Relaxed surfaces of Ti2Ge3Si (C2221)

Miller indices refer to the conventional cell with roughly a = 5.0 Å, b = 8.6 Å, c = 8.8 Å. A slab's termination, or an adsorbate's site, needn't be the most stable one. Unless it was free, the lattice is the bulk crystal's, which may come from another functional.

A (130) slab with H added as an adsorbate (24 Ge, 1 H, 8 Si and 16 Ti atoms), relaxed in r2SCAN with the first 24 atoms held:
49
Lattice="8.5845 0 0 0 8.7008 0 0 0 23.3494" pbc="T T F"
Ge 2.463 4.266 6.099
Ge 8.194 4.3 6.122
Ge 6.693 6.61 6.122
Ti 5.33 4.448 6.258
Ti 1.049 6.432 6.282
Si 3.828 6.452 6.261
Ge 1.666 0.17 6.929
Ge 6.033 2.091 7.087
Ge 4.661 8.631 7.247
Si 0.385 2.223 7.36
Ti 3.241 2.182 7.426
Ti 7.534 8.672 7.416
Ge 6.827 4.346 8.558
Ti 1.083 4.37 8.57
Ge 3.904 4.367 8.591
Ti 5.38 6.511 8.603
Si 8.178 6.49 8.56
Ge 2.487 6.578 8.564
Ge 6.051 0.055 9.748
Si 4.69 2.206 9.749
Ge 0.377 8.65 9.734
Ti 3.261 0.015 9.777
Ge 1.798 2.167 9.787
Ti 7.538 2.173 9.761
Ge 8.247 4.308 11.105
Ge 2.58 4.403 11.109
Ti 5.359 4.371 11.087
Ti 1.084 6.529 11.088
Ge 6.823 6.524 11.053
Si 3.928 6.559 11.094
Ge 6.161 2.205 12.189
Ge 4.703 0.012 12.254
Ti 7.529 0.017 12.275
Si 0.438 2.141 12.251
Ti 3.232 2.173 12.33
Ge 1.79 8.691 12.317
Ti 1.081 4.354 13.415
Ti 5.38 6.524 13.411
Si 8.233 6.566 13.461
Ge 3.951 4.308 13.622
Ge 6.948 4.517 13.888
Ge 2.576 6.452 13.856
Si 4.909 2.111 14.539
Ti 7.548 2.087 14.521
Ti 3.293 0.164 14.605
Ge 1.676 2.187 14.642
Ge 6.147 8.596 14.725
Ge 0.363 8.611 14.788
H 3.912 1.642 15.724

A (130) slab with Cl added as an adsorbate (1 Cl, 24 Ge, 8 Si and 16 Ti atoms), relaxed in r2SCAN with the first 24 atoms held:
49
Lattice="8.5845 0 0 0 8.7008 0 0 0 23.3494" pbc="T T F"
Ge 2.463 4.266 6.099
Ge 8.194 4.3 6.122
Ge 6.693 6.61 6.122
Ti 5.33 4.448 6.258
Ti 1.049 6.432 6.282
Si 3.828 6.452 6.261
Ge 1.666 0.17 6.929
Ge 6.033 2.091 7.087
Ge 4.661 8.631 7.247
Si 0.385 2.223 7.36
Ti 3.241 2.182 7.426
Ti 7.534 8.672 7.416
Ge 6.827 4.346 8.558
Ti 1.083 4.37 8.57
Ge 3.904 4.367 8.591
Ti 5.38 6.511 8.603
Si 8.178 6.49 8.56
Ge 2.487 6.578 8.564
Ge 6.051 0.055 9.748
Si 4.69 2.206 9.749
Ge 0.377 8.65 9.734
Ti 3.261 0.015 9.777
Ge 1.798 2.167 9.787
Ti 7.538 2.173 9.761
Ge 8.246 4.306 11.111
Ge 2.576 4.409 11.098
Ti 5.363 4.365 11.061
Ti 1.08 6.531 11.076
Ge 6.813 6.519 11.054
Si 3.913 6.556 11.121
Ti 7.549 0.017 12.228
Ti 3.251 2.18 12.248
Ge 1.8 0.01 12.292
Ge 4.712 0.02 12.317
Si 0.442 2.144 12.302
Ge 6.134 2.227 12.285
Ti 1.093 4.335 13.422
Ti 5.391 6.507 13.415
Si 8.22 6.562 13.486
Ge 3.963 4.278 13.619
Ge 2.594 6.477 13.665
Ge 6.953 4.49 13.879
Si 4.843 2.05 14.534
Ti 7.571 2.08 14.57
Ge 1.862 2.249 14.694
Ge 6.267 8.526 14.746
Ge 0.375 8.6 14.699
Ti 3.265 0.058 14.844
Cl 3.288 8.227 17.006

A (130) slab with Cl added as an adsorbate (1 Cl, 24 Ge, 8 Si and 16 Ti atoms), relaxed in r2SCAN with the first 24 atoms held:
49
Lattice="8.5845 0 0 0 8.7008 0 0 0 23.3494" pbc="T T F"
Ge 2.463 4.266 6.099
Ge 8.194 4.3 6.122
Ge 6.693 6.61 6.122
Ti 5.33 4.448 6.258
Ti 1.049 6.432 6.282
Si 3.828 6.452 6.261
Ge 1.666 0.17 6.929
Ge 6.033 2.091 7.087
Ge 4.661 8.631 7.247
Si 0.385 2.223 7.36
Ti 3.241 2.182 7.426
Ti 7.534 8.672 7.416
Ge 6.827 4.346 8.558
Ti 1.083 4.37 8.57
Ge 3.904 4.367 8.591
Ti 5.38 6.511 8.603
Si 8.178 6.49 8.56
Ge 2.487 6.578 8.564
Ge 6.051 0.055 9.748
Si 4.69 2.206 9.749
Ge 0.377 8.65 9.734
Ti 3.261 0.015 9.777
Ge 1.798 2.167 9.787
Ti 7.538 2.173 9.761
Ge 8.24 4.294 11.131
Ge 2.569 4.401 11.103
Ti 5.364 4.356 11.067
Ti 1.09 6.521 11.071
Si 3.933 6.547 11.093
Ge 6.833 6.513 11.054
Ti 3.258 2.158 12.202
Ge 4.718 0.006 12.277
Ge 6.142 2.212 12.285
Ge 1.785 8.698 12.297
Ti 7.538 8.699 12.287
Si 0.438 2.134 12.364
Ti 1.104 4.338 13.437
Ti 5.387 6.512 13.405
Si 8.236 6.561 13.493
Ge 3.954 4.284 13.635
Ge 2.588 6.454 13.717
Ge 6.943 4.458 13.759
Si 4.752 2.104 14.527
Ti 3.271 0.084 14.607
Ge 6.119 8.583 14.749
Ge 0.473 8.672 14.672
Ti 7.521 2.108 14.814
Ge 2.069 2.355 14.752
Cl 7.59 2.655 16.972

A (131) slab (30 Ge, 10 Si and 20 Ti atoms), relaxed in r2SCAN with the first 24 atoms held:
60
Lattice="8.5845 0 0 4.2727 9.0437 0 0 0 24.8229" pbc="T T F"
Ti 3.182 3.61 10.331
Ge 6.041 3.608 10.336
Si 8.903 3.609 10.334
Si 3.876 8.126 10.35
Ge 6.739 8.127 10.349
Ti 9.597 8.125 10.353
Ti 3.209 0.839 12.13
Ge 8.896 0.82 12.096
Ge 6.029 0.87 12.12
Ge 3.923 5.331 12.133
Ge 6.789 5.387 12.139
Ti 9.61 5.365 12.114
Ge 1.768 2.936 12.709
Si 4.63 2.936 12.708
Ti 7.494 2.937 12.704
Ti 5.325 7.452 12.726
Si 8.188 7.453 12.723
Ge 11.05 7.454 12.722
Ge 4.623 0.147 14.47
Ge 1.756 0.197 14.494
Ti 7.52 0.166 14.503
Ge 2.517 4.714 14.512
Ti 5.337 4.692 14.488
Ge 8.234 4.658 14.506
Ge 5.912 2.282 7.195
Ge 8.842 2.105 7.35
Ge 4 6.606 7.317
Ge 6.696 6.626 7.348
Ti 3.143 2.185 7.528
Ti 9.506 6.747 7.536
Ge 10.205 4.265 7.667
Si 7.962 8.718 7.964
Ge 11.02 8.769 7.976
Ti 7.451 4.242 8.068
Si 4.642 4.259 8.056
Ti 5.292 8.775 8.089
Ge 4.647 1.497 9.63
Ti 7.482 1.506 9.721
Ge 1.687 1.591 9.748
Ge 11.083 6.058 9.689
Ti 5.309 6.04 9.786
Ge 8.176 6.013 9.782
Si 8.972 2.24 15.041
Ti 3.213 2.27 15.027
Ge 6.801 6.756 15.04
Ge 6.076 2.287 15.144
Ti 9.642 6.787 15.061
Si 3.876 6.783 15.195
Ti 9.656 3.987 16.753
Ti 7.524 8.528 16.762
Ge 3.934 3.988 16.901
Ge 10.343 8.549 16.889
Ge 4.802 8.554 17.091
Ti 7.612 1.568 17.241
Si 4.628 1.583 17.322
Ge 6.997 4.051 17.269
Ti 5.441 6.079 17.265
Si 8.284 6.15 17.326
Ge 1.935 1.66 17.47
Ge 11.014 6.094 17.544

A (130) slab (30 Ge, 10 Si and 20 Ti atoms), relaxed in r2SCAN:
60
Lattice="8.5845 0 0 0 8.7008 0 0 0 25.8162" pbc="T T F"
Ge 2.456 4.271 7.345
Ge 8.189 4.311 7.375
Ge 6.678 6.605 7.371
Ti 5.312 4.44 7.501
Ti 1.034 6.438 7.517
Si 3.824 6.451 7.521
Ge 1.639 0.188 8.12
Ge 6.017 2.077 8.294
Ge 4.622 8.636 8.523
Si 0.341 2.216 8.626
Ti 3.219 2.184 8.68
Ti 7.516 8.665 8.672
Ge 6.817 4.333 9.791
Ti 1.085 4.355 9.817
Ge 3.904 4.367 9.85
Si 8.182 6.482 9.805
Ge 2.475 6.593 9.792
Ti 5.379 6.52 9.86
Ge 6.048 0.052 11.02
Ge 1.796 2.154 11.047
Si 4.694 2.199 10.997
Ti 7.538 2.169 11.033
Ge 0.37 8.652 10.98
Ti 3.262 0.011 11.051
Ti 5.368 4.349 12.293
Ge 8.269 4.325 12.304
Ge 2.54 4.384 12.327
Ti 1.085 6.534 12.31
Si 3.954 6.538 12.305
Ge 6.797 6.535 12.318
Ge 1.81 0.034 13.49
Si 0.397 2.187 13.511
Ti 3.266 2.184 13.507
Ge 6.139 2.185 13.498
Ge 4.666 8.675 13.513
Ti 7.567 8.7 13.523
Ge 3.981 4.301 14.836
Ti 1.088 4.361 14.766
Ge 6.887 4.403 14.796
Ge 2.554 6.504 14.769
Ti 5.397 6.519 14.783
Si 8.241 6.549 14.819
Ge 0.447 0.016 15.967
Ti 3.266 0.004 15.999
Si 4.754 2.131 16.011
Ge 1.875 2.243 16.024
Ti 7.556 2.17 15.956
Ge 6.118 8.683 16.026
Ti 5.419 4.315 17.144
Ti 1.132 6.535 17.136
Si 4.01 6.566 17.19
Ge 8.314 4.286 17.293
Ge 6.918 6.427 17.522
Ge 2.711 4.539 17.696
Ti 7.623 0.089 18.316
Si 0.526 2.1 18.295
Ti 3.317 2.088 18.3
Ge 6.257 2.255 18.445
Ge 4.746 8.661 18.441
Ge 1.895 8.622 18.471

A (111) slab (36 Ge, 12 Si and 24 Ti atoms), relaxed in r2SCAN with the first 32 atoms held:
72
Lattice="9.8673 0 0 -2.5008 9.7018 0 0 0 26.2554" pbc="T T F"
Ge 0.612 4.656 10.895
Ge 5.546 4.656 10.895
Ge -0.667 9.578 10.875
Ge 4.267 9.578 10.875
Si 0.622 2.111 11.199
Si 5.556 2.111 11.199
Ge -0.643 6.958 11.207
Ge 4.29 6.958 11.207
Ge 1.821 8.898 12.129
Ge 6.754 8.898 12.129
Ge 3.1 4.075 12.198
Ge 8.033 4.075 12.198
Ti 3.103 1.479 12.481
Ti 8.037 1.479 12.481
Ti 1.83 6.324 12.493
Ti 6.764 6.324 12.493
Ti 0.617 3.433 13.437
Ti 5.551 3.433 13.437
Ti -0.617 8.272 13.461
Ti 4.316 8.272 13.461
Ge 0.643 0.845 13.766
Ge 5.577 0.845 13.766
Si -0.622 5.692 13.774
Si 4.312 5.692 13.774
Ge 3.113 2.757 14.744
Ge 8.047 2.757 14.744
Ge 1.834 7.679 14.724
Ge 6.768 7.679 14.724
Si 3.123 0.212 15.048
Si 8.056 0.212 15.048
Ge 1.858 5.059 15.056
Ge 6.791 5.059 15.056
Si 8.106 2.95 7.744
Ge 1.946 7.842 7.667
Ge 6.673 0.937 8.188
Ge 1.723 0.948 8.265
Ge 0.507 5.78 8.264
Ge 5.456 5.841 8.327
Ti 0.564 3.264 8.714
Ti 5.644 3.323 8.748
Ti 4.267 8.144 8.726
Ti -0.561 8.164 8.76
Ge 3.122 2.746 9.49
Ti 4.3 0.419 9.583
Ti 9.24 0.477 9.6
Ti 7.968 5.28 9.55
Ti 3.037 5.354 9.59
Si 6.796 7.592 9.56
Ge 7.949 2.68 10.104
Si 1.731 7.525 10.07
Ge 0.677 2.19 15.923
Ge 4.34 7.015 15.905
Ge -0.63 7.015 16.099
Ge 5.54 2.15 16.26
Ti -0.534 4.411 16.31
Ti 3.171 9.272 16.282
Ti 4.325 4.469 16.397
Ti -1.831 9.333 16.358
Ti 8.031 1.545 17.238
Ti 3.067 1.54 17.254
Ti 1.816 6.382 17.273
Ti 6.778 6.371 17.292
Si 1.97 3.859 17.51
Si 6.867 3.855 17.489
Ge 5.673 8.732 17.591
Ge 0.65 8.727 17.675
Ge 0.625 1.732 18.406
Ge 4.335 6.418 18.407
Ge -0.746 6.024 18.553
Ge 5.374 1.026 18.688
Si 2.751 8.306 18.82
Ge 8.693 3.535 19.063

A (001) slab (12 Ge, 4 Si and 8 Ti atoms), relaxed in r2SCAN with the first 12 atoms held:
24
Lattice="4.9337 0 0 -2.4329 4.2921 0 0 0 29.954" pbc="T T F"
Ti 0.617 1.059 11.728
Ge 0.667 3.956 11.7
Ge 3.113 2.531 11.756
Ti 3.103 1.066 13.903
Ge 0.643 2.5 13.903
Si -1.811 3.93 13.903
Ge 1.834 0.336 16.051
Ge -0.612 1.761 16.106
Ti 1.884 3.233 16.078
Si 4.312 0.362 18.254
Ge 1.858 1.792 18.254
Ti -0.603 3.226 18.254
Ge 1.812 0.426 7.259
Ge -0.601 1.698 7.356
Ti 1.869 3.253 7.456
Si 4.317 0.397 9.542
Ge 1.842 1.759 9.527
Ti -0.611 3.233 9.522
Ti 0.613 1.069 20.397
Ge 3.109 2.559 20.504
Ge 0.672 3.909 20.451
Ti 3.099 1.047 22.592
Si -1.768 4.033 22.641
Ge 0.589 2.384 22.778
